Relaxed point defects in CdSnSb2 (I-42d)

Each is one defect in a periodic cell, named by the atoms that it adds and removes. Nearby atoms may have rearranged, and its site needn't be the most stable one. Unless it was free, the lattice is the bulk crystal's, which may come from another functional.

One interstitial Mg atom (Cd24MgSb48Sn24, charge +2), relaxed in r2SCAN+rVV10:
97
Lattice="-9.7959 -9.7959 -6.4522 9.7959 -9.7959 -6.4522 6.5306 -6.5306 12.9044" pbc="T T T"
Sb 1.593 -17.914 -11.331
Cd -0.008 -16.319 -9.66
Sb -1.631 -17.936 -8.058
Sb 1.642 -14.703 -8.066
Cd 3.217 -16.365 -6.464
Sn -0.006 -13.071 -6.45
Sn 6.557 -12.927 -6.448
Sb -4.877 -11.446 -4.875
Sb 1.637 -11.414 -4.87
Sb 4.844 -21.282 -4.8
Sb 1.642 -17.978 -4.824
Sb -1.647 -14.703 -4.845
Sb 4.916 -14.675 -4.836
Sb 8.216 -11.386 -4.791
Sb -1.645 -8.164 -4.834
Sb 4.879 -8.163 -4.837
Sn -6.627 -9.862 -3.339
Cd 3.248 -19.609 -3.215
Sn -0.005 -16.332 -3.228
Cd -3.279 -13.084 -3.242
Cd 9.8 -13.067 -3.205
Cd 3.195 -13.018 -3.194
Sn 0.002 -9.797 -3.226
Sn 6.526 -9.771 -3.211
Cd -3.267 -6.533 -3.244
Cd 3.264 -6.548 -3.207
Sn 6.525 -16.332 -3.104
Sb 4.867 -18.007 -1.578
Sb -4.899 -14.69 -1.629
Sb 1.642 -14.714 -1.617
Sb 8.178 -14.661 -1.571
Sb -1.61 -11.486 -1.643
Sb 4.908 -11.446 -1.625
Sb 11.433 -11.445 -1.588
Sb -4.943 -8.268 -1.647
Sb 1.617 -8.155 -1.608
Sb 4.907 -4.93 -1.622
Sb -1.589 -4.798 -1.645
Mg -3.255 -6.54 -0.086
Cd 0.015 -19.586 -0.021
Cd 6.532 -19.61 0.024
Sn -3.255 -16.323 -0.019
Sn 3.258 -16.335 0.032
Sn 9.794 -16.338 0.025
Cd 0.017 -13.09 -0.008
Cd 6.511 -13.05 0.028
Sn -3.296 -9.94 0.001
Sn 3.266 -9.801 -0.007
Sn 9.786 -9.791 0.004
Cd 0.032 -6.501 0.006
Cd 6.526 -6.536 0.007
Sn 3.268 -3.296 -0.018
Sb 4.906 -21.229 1.623
Sb 1.607 -17.971 1.621
Sb 8.137 -17.965 1.618
Sb -1.613 -14.705 1.602
Sb 4.908 -14.698 1.62
Sb 11.432 -14.698 1.617
Sb 1.627 -11.448 1.583
Sb 8.154 -11.428 1.616
Sb -1.659 -8.199 1.629
Sb 4.911 -8.174 1.603
Sb 1.623 -4.887 1.634
Sn 3.263 -19.591 3.233
Sn 9.793 -19.593 3.223
Cd 0.005 -16.325 3.223
Cd 6.518 -16.335 3.23
Cd 13.074 -16.318 3.214
Sn -3.252 -13.092 3.235
Sn 3.265 -13.061 3.228
Sn 9.789 -13.066 3.233
Cd 6.53 -9.797 3.221
Sn 3.27 -6.545 3.221
Cd 0.075 -9.851 3.262
Sb 4.899 -17.954 4.842
Sb -1.626 -17.947 4.848
Sb 11.402 -17.908 4.813
Sb 1.639 -14.711 4.832
Sb 8.148 -14.711 4.829
Sb 14.687 -14.712 4.842
Sb -1.648 -11.407 4.828
Sb 4.892 -11.409 4.825
Sb 11.429 -11.435 4.842
Sb 1.631 -8.164 4.845
Sb 8.165 -8.186 4.829
Cd -3.269 -16.32 6.431
Cd 3.275 -16.321 6.444
Sn 6.513 -13.063 6.435
Sn 0.018 -13.048 6.427
Cd 3.261 -9.81 6.44
Cd 3.264 -3.309 6.444
Cd 9.786 -16.299 6.452
Sn 13.063 -13.065 6.465
Sb 8.211 -11.468 8.024
Sb 4.871 -8.151 8.03
Sb 1.647 -11.428 8.069
Sn 6.627 -9.733 9.562

One interstitial Mg atom (Cd24MgSb48Sn24, charge +1, atomic moments summing to 0.5 μB), relaxed in r2SCAN+rVV10:
97
Lattice="-9.7959 -9.7959 -6.4522 9.7959 -9.7959 -6.4522 6.5306 -6.5306 12.9044" pbc="T T T"
Cd -0.009 -19.575 -12.895
Sb 1.617 -17.915 -11.329
Cd 0.048 -16.338 -9.618
Sb -1.637 -17.945 -8.068
Sb 1.684 -14.67 -8.064
Sb 1.686 -21.146 -8.024
Sn 6.307 -12.828 -6.674
Cd -3.268 -16.32 -6.457
Sn -0.003 -13.064 -6.471
Sn -6.553 -13.033 -6.473
Cd -3.274 -9.796 -6.453
Sn -0.019 -19.562 -6.425
Cd 3.337 -16.253 -6.428
Cd 3.193 -9.762 -6.426
Sb 1.66 -17.911 -4.871
Sb -1.644 -14.691 -4.852
Sb 5.066 -14.686 -4.851
Mg 8.133 -14.664 -4.853
Sb 8.118 -11.451 -4.913
Sb 4.913 -21.199 -4.843
Sb 1.659 -11.475 -4.839
Sb -4.9 -11.432 -4.843
Sb -1.659 -8.154 -4.843
Sb 4.89 -8.18 -4.849
Cd 3.17 -19.645 -3.276
Cd 3.336 -13.122 -3.273
Sn -0.007 -9.821 -3.266
Sn -6.528 -9.744 -3.272
Cd 3.294 -6.497 -3.264
Sn 0.004 -16.317 -3.235
Cd -3.263 -13.059 -3.241
Cd 9.886 -12.929 -3.163
Sn 6.531 -9.805 -3.221
Cd -3.259 -6.536 -3.197
Sn 6.302 -16.547 -3.035
Sb 8.106 -14.719 -1.718
Sb 1.681 -8.192 -1.694
Sb 4.91 -24.481 -1.627
Sb -4.89 -14.688 -1.633
Sb 1.674 -14.695 -1.645
Sb -1.631 -11.439 -1.627
Sb 4.879 -11.437 -1.634
Sb -4.91 -8.137 -1.61
Sb 4.884 -4.904 -1.601
Sb -1.678 -4.836 -1.567
Sb 4.715 -18.227 -1.41
Sn 9.786 -16.298 -0.056
Cd 0.024 -13.079 -0.051
Cd 6.536 -13.046 -0.056
Cd 0.075 -6.623 -0.102
Cd -6.471 -13.033 -0.024
Sn -3.252 -9.772 -0.021
Sn 3.257 -9.808 0.008
Cd 6.548 -19.722 0.081
Sn 3.211 -16.354 0.053
Sb 8.101 -17.916 1.542
Sb 11.4 -14.611 1.53
Sb -1.62 -14.681 1.574
Sb 4.915 -14.686 1.569
Sb 1.596 -11.438 1.597
Sb 8.13 -11.432 1.602
Sb 4.891 -8.146 1.596
Sb 1.592 -4.887 1.6
Sb 4.886 -21.288 1.689
Sb 1.56 -17.968 1.657
Sb -1.669 -8.104 1.651
Sn 9.752 -19.531 3.15
Cd 13.123 -16.186 3.074
Sn 3.248 -19.584 3.239
Cd -0.029 -16.284 3.232
Cd 6.497 -16.323 3.212
Sn 3.274 -13.055 3.203
Sn 9.752 -13.074 3.232
Sn -3.24 -13.049 3.217
Cd 0.018 -9.763 3.194
Cd 6.516 -9.784 3.206
Sn 3.248 -6.536 3.233
Sb 11.284 -17.667 4.589
Sb -1.651 -17.91 4.84
Sb 4.889 -17.942 4.836
Sb 1.647 -14.697 4.823
Sb 8.108 -14.708 4.836
Sb -1.608 -11.391 4.809
Sb 4.877 -11.389 4.819
Sb 11.39 -11.442 4.842
Sb 1.633 -8.181 4.843
Sb 8.17 -8.179 4.811
Sn 0.029 -13.032 6.427
Sn 6.495 -13.038 6.438
Cd 9.784 -9.794 6.445
Sn 6.539 -6.545 6.435
Sn 13.057 -13.064 6.45
Cd 3.26 -9.803 6.463
Sb 1.65 -11.416 8.084
Sb 8.157 -11.424 8.053
Sb 4.897 -8.17 8.053
Sn 6.544 -9.785 9.695
